Relaxed structures: Fm-3m Cu(100) on F-43m InP(100)

5 cells of Cu(100) on 2 of InP(100), with [031] along [001]; the film is strained by +4.3% and +4.3% in the plane and −6.6% along its normal. The learned potential PET-MAD placed the film on the substrate, for up to three pairs of terminations. DFT then relaxed up to 6 Å on each side of the interface, with the rest of the substrate held and the rest of the film rigid, and the same atoms of each slab alone.

The interface (Cu35In16P16), relaxed in r2SCAN+rVV10:
67
Lattice="4.162 4.162 0 -4.162 4.162 0 0 0 48" pbc="T T F"
P 0.004 6.188 6.732
In -1.606 6.25 8.555
In 1.603 6.253 8.565
P -2.086 4.17 9.966
P 2.081 4.167 9.963
In -0.003 0.025 11.462
In -0.002 4.137 11.457
P 0 2.081 12.926
P 0 6.243 12.926
In -2.081 2.081 14.397
In 2.081 2.081 14.397
P -2.081 4.162 15.869
P 2.081 4.162 15.869
In 0 0 17.34
In 0 4.162 17.34
P 0 2.081 18.812
P 0 6.243 18.812
In -2.081 2.081 20.283
In 2.081 2.081 20.283
P -2.081 4.162 21.755
P 2.081 4.162 21.755
In 0 0 23.226
In 0 4.162 23.226
P 0 2.081 24.698
P 0 6.243 24.698
In -2.04 2.096 26.176
In 2.041 2.066 26.176
P 2.079 4.161 27.629
P -2.082 4.162 27.661
In 0.03 4.615 29.111
In -0.033 7.868 29.107
P -0.012 2.079 30.213
Cu -0.012 6.242 31.268
Cu 1.716 2.916 31.401
Cu 2.421 5.405 31.404
Cu -0.887 3.773 31.469
Cu -3.307 4.548 31.473
Cu -0.013 2.081 33.09
Cu -2.54 2.899 33.085
Cu 3.309 3.719 33.064
Cu 0.824 4.6 33.061
Cu -1.649 5.421 33.083
Cu 1.647 2.915 34.73
Cu -0.844 3.743 34.726
Cu -3.346 4.578 34.726
Cu 2.486 5.405 34.729
Cu -0.014 6.24 34.741
Cu -0.014 2.079 36.383
Cu -2.511 2.912 36.383
Cu 3.315 3.744 36.383
Cu 0.818 4.577 36.383
Cu -1.679 5.409 36.383
Cu 1.65 2.912 38.019
Cu -0.847 3.744 38.019
Cu -3.344 4.577 38.019
Cu 2.482 5.409 38.019
Cu -0.015 6.241 38.019
Cu -0.016 2.078 39.691
Cu -2.513 2.911 39.691
Cu 3.314 3.743 39.691
Cu 0.816 4.575 39.691
Cu -1.681 5.408 39.691
Cu 1.649 2.91 41.296
Cu -0.848 3.742 41.296
Cu -3.345 4.575 41.296
Cu 2.482 5.407 41.296
Cu -0.016 6.24 41.296

The strained slab of Fm-3m Cu(100) alone (Cu35), relaxed in r2SCAN+rVV10:
35
Lattice="4.162 4.162 0 -4.162 4.162 0 0 0 23.04" pbc="T T F"
Cu 1.649 2.91 6.583
Cu -0.848 3.743 6.583
Cu -3.345 4.575 6.583
Cu 2.482 5.407 6.583
Cu -0.016 6.24 6.583
Cu -0.016 2.078 8.192
Cu -2.513 2.91 8.192
Cu 3.314 3.743 8.192
Cu 0.817 4.575 8.192
Cu -1.68 5.408 8.192
Cu 1.65 2.911 9.858
Cu -0.848 3.743 9.858
Cu -3.345 4.575 9.858
Cu 2.482 5.408 9.858
Cu -0.015 6.24 9.858
Cu -0.015 2.078 11.518
Cu -2.512 2.911 11.518
Cu 3.315 3.743 11.518
Cu 0.817 4.575 11.518
Cu -1.68 5.408 11.518
Cu 1.649 2.911 13.153
Cu -0.848 3.743 13.153
Cu -3.345 4.575 13.153
Cu 2.482 5.408 13.153
Cu -0.016 6.24 13.153
Cu -0.017 2.077 14.826
Cu -2.514 2.909 14.826
Cu 3.313 3.742 14.826
Cu 0.816 4.574 14.826
Cu -1.682 5.407 14.826
Cu 1.648 2.909 16.431
Cu -0.849 3.741 16.431
Cu -3.346 4.574 16.431
Cu 2.481 5.406 16.431
Cu -0.017 6.239 16.431

The interface (Cu35In16P16), relaxed in r2SCAN+rVV10:
67
Lattice="4.162 4.162 0 -4.162 4.162 0 0 0 46.08" pbc="T T F"
In -0.001 0.005 6.626
P 0.001 2.387 6.834
P 0.001 5.946 6.832
In -2.08 6.242 8.386
In 2.078 6.242 8.387
P -2.088 4.161 9.875
P 2.088 4.16 9.875
In 0 0 11.338
In 0 4.162 11.338
P 0 2.081 12.81
P 0 6.243 12.81
In -2.081 2.081 14.281
In 2.081 2.081 14.281
P -2.081 4.162 15.753
P 2.081 4.162 15.753
In 0 0 17.224
In 0 4.162 17.224
P 0 2.081 18.696
P 0 6.243 18.696
In -2.081 2.081 20.167
In 2.081 2.081 20.167
P -2.081 4.162 21.639
P 2.081 4.162 21.639
In 0 0 23.11
In 0 4.162 23.11
P 0.011 2.061 24.523
P -0.06 6.27 24.647
In -2.065 2.173 26.008
In 1.97 2.181 26.158
P 1.871 4.35 27.593
In -0.757 3.996 27.663
P -3.278 5.035 28.305
Cu 3.293 4.061 29.44
Cu -2.515 3.232 29.587
Cu 0.863 4.937 29.595
Cu -1.593 5.782 29.64
Cu 0.005 2.433 29.69
Cu 1.72 3.28 31.291
Cu -0.808 4.089 31.277
Cu -3.344 4.905 31.28
Cu 2.491 5.762 31.276
Cu 0.011 6.613 31.258
Cu 0.021 2.434 32.925
Cu -2.481 3.267 32.933
Cu 3.346 4.106 32.942
Cu 0.842 4.932 32.93
Cu -1.655 5.754 32.923
Cu 1.679 3.266 34.588
Cu -0.818 4.098 34.588
Cu -3.315 4.931 34.588
Cu 2.512 5.763 34.588
Cu 0.015 6.596 34.588
Cu 0.014 2.434 36.223
Cu -2.483 3.266 36.223
Cu 3.344 4.098 36.223
Cu 0.846 4.931 36.223
Cu -1.651 5.763 36.223
Cu 1.678 3.265 37.895
Cu -0.82 4.097 37.895
Cu -3.317 4.93 37.895
Cu 2.51 5.762 37.895
Cu 0.013 6.595 37.895
Cu 0.013 2.432 39.501
Cu -2.484 3.264 39.501
Cu 3.343 4.097 39.501
Cu 0.846 4.929 39.501
Cu -1.652 5.761 39.501
